Relaxed surfaces of GdTaO4 (P2/c)

Miller indices refer to the conventional cell with roughly a = 5.2 Å, b = 5.5 Å, c = 5.4 Å, beta = 96.6°. A slab's termination, or an adsorbate's site, needn't be the most stable one. Unless it was free, the lattice is the bulk crystal's, which may come from another functional.

A (11-1) slab (8 Gd, 32 O and 8 Ta atoms), relaxed in r2SCAN:
48
Lattice="6.9962 0 0 -3.356 6.7706 0 0 0 27.1677" pbc="T T F"
O 0.605 4.089 7.608
O 3.026 1.266 7.935
O 4.528 3.674 8.044
O 5.813 0.814 8.386
Gd 0.955 1.65 8.736
Ta -0.713 4.722 8.742
O -2.11 6.116 8.695
Gd 2.733 5.218 8.813
Ta 4.383 1.969 8.904
O 0.605 5.651 9.73
O -0.764 3.14 9.81
O 2.614 3.089 9.857
O 4.276 1.503 10.854
O 0.916 1.307 11.031
O 3.081 5.728 11.065
Ta 2.583 2.551 11.76
O -1.243 5.226 11.761
Gd 0.919 6.138 11.932
Gd -0.915 2.86 12.069
O 1.229 3.763 12.188
Ta -2.575 6.46 12.163
O 3.942 3.316 12.805
O 2.464 0.889 12.871
O 6.053 0.735 13.07
O -2.696 5.969 14.097
O 0.893 5.814 14.296
O -0.585 3.387 14.362
Ta 5.931 0.244 15.004
O 2.128 2.94 14.979
Gd 4.272 3.844 15.098
Gd 2.437 0.565 15.235
O 4.599 1.478 15.406
Ta 0.774 4.152 15.407
O 0.276 0.975 16.102
O 2.441 5.397 16.137
O -0.919 5.201 16.313
O 0.743 3.615 17.31
O 2.752 1.052 17.436
O 4.121 3.564 17.357
Ta -1.027 4.734 18.264
Gd 0.624 1.486 18.354
Ta 4.07 1.981 18.425
Gd 2.402 5.053 18.431
O 5.467 0.587 18.472
O -2.456 5.89 18.781
O -1.171 3.029 19.123
O 0.331 5.437 19.232
O 2.752 2.613 19.559

A (001) slab (4 Gd, 16 O and 4 Ta atoms), relaxed in r2SCAN:
24
Lattice="5.1666 0 0 0 5.5145 0 0 0 25.9343" pbc="T T F"
O 3.804 2.748 7.916
O 1.83 0.372 8.088
Ta 2.934 1.543 8.982
Gd 0.331 4.212 8.955
O 4.27 0.382 9.7
O 1.591 2.511 10.045
O 4.052 3.009 10.545
O 1.584 5.099 10.764
Gd 0.145 1.308 11.621
Ta 2.722 3.872 11.63
O 3.877 5.09 12.452
O 1.388 3.056 12.786
O 3.777 2.46 13.149
O 1.287 0.426 13.483
Ta 2.443 1.644 14.305
Gd 5.02 4.208 14.314
O 3.58 0.417 15.171
O 1.112 2.506 15.39
O 3.574 3.004 15.89
O 0.894 5.134 16.236
Gd 4.833 1.304 16.98
Ta 2.231 3.973 16.953
O 3.334 5.144 17.847
O 1.361 2.768 18.019

A (111) slab (8 Gd, 32 O and 8 Ta atoms), relaxed in r2SCAN:
48
Lattice="7.5567 0 0 3.5989 6.7926 0 0 0 27.5145" pbc="T T F"
O 9.534 5.241 7.642
O 1.95 1.977 8.624
O 6.381 2.61 8.679
O 4.236 6.343 8.995
Ta 7.853 1.467 9.24
Ta 9.981 5.225 9.325
Gd 4.2 1.686 9.373
Gd 6.039 4.866 9.464
O 3.894 3.841 9.799
O 5.98 0.277 9.928
O 8.273 4.584 10.014
O 2.916 0.183 10.592
O 7.94 1.876 11.044
O 5.892 4.367 11.583
O 4.594 1.905 11.698
O 2.783 5.061 11.782
Ta 4.173 3.814 12.177
Gd 8.211 3.921 12.2
Gd 6.499 0.546 12.305
Ta 2.906 0.642 12.415
O 2.53 2.563 12.821
O 1.223 0.031 12.938
O 7.93 6.164 12.874
O 6.804 2.586 13.542
O 4.354 4.206 13.972
O 3.227 0.629 14.64
O 9.934 6.761 14.576
O 8.627 4.229 14.693
Ta 8.252 6.15 15.099
Gd 4.658 6.246 15.209
Gd 2.946 2.872 15.314
Ta 6.984 2.979 15.336
O 8.375 1.732 15.732
O 6.563 4.887 15.816
O 5.265 2.425 15.931
O 3.217 4.916 16.47
O 8.242 6.609 16.923
O 2.885 2.208 17.5
O 5.177 6.515 17.586
O 7.263 2.951 17.716
Gd 5.118 1.926 18.05
Gd 6.957 5.106 18.141
Ta 1.176 1.567 18.189
Ta 3.304 5.325 18.274
O 6.921 0.449 18.519
O 4.777 4.182 18.835
O 9.208 4.815 18.891
O 1.624 1.55 19.871

A (212) slab (14 Gd, 56 O and 14 Ta atoms), relaxed in r2SCAN:
84
Lattice="7.8616 0 0 3.8043 11.5698 0 0 0 26.9226" pbc="T T F"
O 10.889 11.515 6.891
O 8.207 10.054 7.759
O 4.421 1.153 8.009
O 2.765 7.312 8.027
O 5.394 9.313 7.979
Gd 6.288 11.485 8.008
Ta 9.605 11.375 8.095
O 7.072 6.449 8.615
Gd 8.584 8.095 8.733
O 1.189 1.549 8.893
Ta 4.048 8.442 8.877
O 5.038 4.24 9.302
O 10.507 9.66 9.252
O 8.609 4.301 9.539
Ta 6.752 4.996 9.719
O 6.336 0.567 9.765
Gd 2.899 5.268 9.765
O 4.429 6.987 10.006
O 6.898 11.504 10.131
Gd 4.828 2.096 10.32
Ta 0.896 2.392 10.475
O 9.194 6.89 10.608
O 2.741 3.025 10.802
O 6.904 3.098 10.84
O 4.96 9.422 10.822
O 8.396 9.376 10.949
O 6.488 5.768 11.376
Ta 6.636 10.16 11.375
Gd 10.632 10.708 11.402
O 0.559 0.85 11.577
O 3.291 5.419 11.977
O 5.12 0.56 12.235
Gd 4.825 7.26 12.188
Ta 8.762 7.647 12.272
O 10.569 8.37 12.526
O 6.905 8.36 12.584
O 1.119 3.24 12.734
O 4.763 3.185 12.745
Ta 2.924 3.881 13.015
O 6.342 10.992 12.988
Gd 6.886 4.213 13.08
O 8.474 6.074 13.238
O 11.05 10.747 13.679
Gd 0.972 1.038 13.837
Ta 4.934 1.37 13.902
O 5.32 5.828 13.929
O 6.738 2.011 14.183
O 3.095 2.066 14.172
O 4.757 8.461 14.333
O 8.954 8.451 14.39
Ta 10.761 9.174 14.645
O 2.738 4.691 14.682
Gd 6.837 9.561 14.729
O 8.371 11.401 14.94
O 7.298 4.401 15.34
Gd 8.891 6.112 15.515
Ta 5.025 6.661 15.542
O 5.174 11.052 15.541
O 3.266 7.445 15.968
O 0.954 2.153 16.077
O 5.116 2.227 16.115
O 6.702 7.399 16.094
O 10.33 9.931 16.309
Ta 6.962 2.859 16.441
Gd 3.03 3.155 16.597
O 4.765 5.317 16.786
O 7.233 9.834 16.911
Ta 1.106 0.255 17.198
O 9.383 4.684 17.152
Gd 8.764 11.553 17.152
O 7.111 0.95 17.377
O 2.819 1.011 17.614
O 9.017 7.161 17.665
O 6.669 3.701 18.024
Ta 7.615 8.379 18.04
Gd 3.079 8.725 18.184
O 4.59 10.372 18.302
Ta 2.057 5.446 18.822
O 3.437 4.098 18.908
Gd 5.374 5.336 18.909
O 6.27 7.508 18.939
O 8.898 9.509 18.89
O 3.455 6.766 19.158
O 8.635 5.306 20.025

A (212) slab (14 Gd, 56 O and 14 Ta atoms), relaxed in r2SCAN:
84
Lattice="7.8616 0 0 3.8043 11.5698 0 0 0 28.2858" pbc="T T F"
O 6.157 0.953 7.495
O 4.02 10.331 8.306
O 8.426 10.285 8.401
O 2.952 7.311 8.507
Ta 10.116 11.198 8.618
Gd 6.167 11.105 8.771
O 7.164 6.306 9.229
O 6.06 8.965 9.278
Ta 4.077 8.45 9.422
O 1.182 1.412 9.55
Gd 8.362 8.226 9.509
O 5.042 4.193 9.999
O 8.659 4.215 10.216
O 10.467 9.346 10.176
O 6.159 0.464 10.303
Ta 6.784 4.926 10.378
Gd 2.91 5.311 10.38
O 4.351 7.063 10.677
O 6.941 11.538 10.81
Ta 0.952 2.333 11.107
Gd 4.898 2.099 11.218
O 9.118 6.885 11.251
O 2.78 2.957 11.477
O 6.949 3.05 11.521
O 8.373 9.391 11.671
O 4.92 9.535 11.723
O 6.48 5.746 12.01
Ta 6.628 10.217 12.11
Gd 10.624 10.631 12.086
O 0.527 0.835 12.244
O 3.255 5.412 12.594
Gd 4.831 7.301 12.836
Ta 8.758 7.652 12.927
O 5.163 0.553 12.967
O 10.558 8.346 13.204
O 6.901 8.377 13.278
O 1.137 3.226 13.406
O 4.763 3.165 13.395
Ta 2.921 3.895 13.647
O 6.415 11.058 13.733
Gd 6.915 4.237 13.768
O 8.458 6.09 13.917
O 11.072 10.737 14.37
Gd 0.948 1.02 14.517
Ta 4.942 1.362 14.64
O 5.253 5.769 14.554
O 6.726 2.031 14.881
O 3.101 2.092 14.891
O 4.767 8.449 15.009
O 8.971 8.48 15.082
O 2.701 4.704 15.32
Ta 10.771 9.175 15.359
Gd 6.837 9.525 15.45
O 8.412 11.415 15.693
O 7.336 4.422 16.043
Gd 8.905 6.196 16.2
Ta 5.039 6.61 16.176
O 5.188 11.081 16.276
O 6.748 7.291 16.564
O 3.294 7.436 16.616
O 0.914 2.207 16.766
O 5.084 2.3 16.81
O 10.411 9.942 17.035
Gd 2.965 3.158 17.068
Ta 6.911 2.924 17.179
O 4.727 5.289 17.477
O 7.316 9.764 17.609
Ta 1.079 0.331 17.909
Gd 8.758 11.515 17.906
O 1.704 4.792 17.984
O 7.066 1.042 18.071
O 9.062 7.481 18.11
O 2.821 1.064 18.288
O 6.682 3.845 18.737
Gd 3.306 8.601 18.777
Ta 7.591 8.377 18.864
O 5.608 7.862 19.01
O 4.503 10.522 19.058
Gd 5.501 5.722 19.515
Ta 9.413 5.629 19.669
O 8.717 9.517 19.777
O 3.242 6.542 19.885
O 7.648 6.497 19.981
O 1.705 4.306 20.794

A (112) slab (10 Gd, 40 O and 10 Ta atoms), relaxed in r2SCAN:
60
Lattice="7.5567 0 0 0.0664 9.6026 0 0 0 27.7065" pbc="T T F"
O 6.724 6.425 7.573
O 2.864 4.148 9.259
Gd 2.65 6.577 9.341
Ta 6.543 6.849 9.26
O 6.855 8.668 9.325
O 5.954 3.563 9.456
O 2.735 8.838 9.682
O 4.753 6.455 9.872
O 0.514 5.768 10.011
Ta 4.288 3.186 10.148
Gd 0.672 3.478 10.194
O 4.601 1.277 10.492
O 2.363 2.142 10.986
Ta 2.893 0.226 11.201
Gd 6.444 0.065 11.29
O 2.437 6.666 11.512
O 6.759 7.279 11.599
O 4.328 4.104 11.746
O 6.942 2.396 11.801
O 1.239 9.467 11.969
O 4.38 8.748 12.106
Ta 0.706 6.283 12.232
O 1.095 4.326 12.328
Gd 4.674 6.398 12.269
O 6.605 5.275 13.271
Gd 2.95 3.193 13.416
Ta 6.956 3.323 13.437
O 3.19 0.876 13.473
O 6.321 0.218 13.624
O 0.873 7.232 13.807
O 3.213 5.509 13.896
O 5.255 2.921 14.079
O 0.829 2.263 14.23
Ta 4.687 9.418 14.266
Gd 1.135 9.549 14.286
O 5.037 7.467 14.432
Gd 6.968 6.344 15.433
O 2.99 8.416 15.375
Ta 3.38 6.458 15.47
O 7.263 3.993 15.597
O 2.847 3.275 15.733
O 4.634 0.742 15.902
O 7.315 8.637 15.957
O 4.883 5.463 16.103
O 1.648 6.076 16.19
Gd 5.132 3.074 16.412
Ta 1.127 2.913 16.502
O 1.656 0.998 16.719
O 6.975 1.862 17.21
Gd 3.414 9.264 17.509
Ta 7.356 9.556 17.555
O 3.571 6.973 17.692
O 6.889 6.286 17.83
O 1.35 3.903 18.021
O 5.69 9.179 18.247
O 4.787 4.073 18.378
Ta 5.099 5.892 18.442
Gd 1.435 6.165 18.361
O 1.221 8.593 18.444
O 4.92 6.317 20.13

A (311) slab (14 Gd, 56 O and 14 Ta atoms), relaxed in r2SCAN:
84
Lattice="7.6871 0 0 -3.7626 13.011 0 0 0 26.1647" pbc="T T F"
O 5.768 4.761 7.202
O 3.6 3.273 7.824
O 5.84 1.646 7.852
O 1.127 2.029 7.986
O -2.1 8.396 8.065
Ta 5.566 6.394 8.164
Ta 5.403 3.275 8.547
O -0.327 6.652 8.803
O 3.756 6.769 8.785
Gd 7.442 0.754 9.053
Ta 2.261 2.891 9.129
O -2.195 12.363 9.296
Gd 3.719 8.954 9.365
Gd -0.357 8.808 9.495
O 5.484 5.182 9.645
O 2.821 11.263 9.572
O 1.752 4.584 9.706
O -0.803 3.003 9.917
O 0.066 10.952 10.015
O 4.111 2.995 10.181
O -2.294 9.795 10.536
O 1.766 1.807 10.714
Gd -0.193 5.254 10.692
O 1.768 8.778 10.681
Gd 3.623 5.417 10.832
O 5.832 0.607 10.941
Ta -1.753 11.676 10.891
Ta 1.591 11.787 10.882
O -0.858 7.693 11.311
O 4.015 7.647 11.419
O -0.251 12.549 11.837
O -3.132 12.455 11.947
O 1.612 6.268 11.955
Gd 3.749 1.817 12.091
O 5.64 5.317 12.208
Gd -0.039 1.71 12.255
Ta 2.137 8.103 12.427
Ta -2.15 8.519 12.404
O 2.046 11.129 12.553
O 3.111 4.116 12.708
O 0.279 4.004 12.754
O -1.688 10.347 12.92
O 5.619 2.657 13.253
O 3.652 9.001 13.419
O 0.82 8.888 13.465
O 1.885 1.876 13.62
Ta 1.794 4.902 13.746
Ta 6.082 4.485 13.769
Gd 3.971 11.294 13.918
O -1.708 7.688 13.965
Gd 0.183 11.187 14.082
O 7.063 0.55 14.226
O 2.32 6.737 14.217
O 4.183 0.456 14.336
O -0.084 5.357 14.754
O 4.79 5.311 14.862
O -1.901 12.398 15.231
Ta 2.34 1.218 15.291
Ta 5.684 1.328 15.282
Gd 0.309 7.587 15.341
O 2.164 4.227 15.492
Gd 4.125 7.75 15.481
O 2.165 11.197 15.459
O 6.225 3.209 15.637
O -0.18 10.009 15.992
O 3.866 2.053 16.158
O 4.734 10.002 16.256
O -1.552 7.822 16.528
O 2.179 8.42 16.467
O 1.111 1.741 16.601
Gd 4.289 4.197 16.678
Gd 0.212 4.05 16.808
O 6.127 0.642 16.877
Ta 1.67 10.113 17.044
Gd -3.51 12.25 17.12
O 0.175 6.235 17.388
O 4.258 6.353 17.37
Ta -1.471 9.73 17.626
Ta -1.635 6.61 18.009
O 6.032 4.608 18.108
O 2.804 10.975 18.187
O 0.331 9.731 18.349
O -1.908 11.359 18.321
O -1.836 8.244 18.971
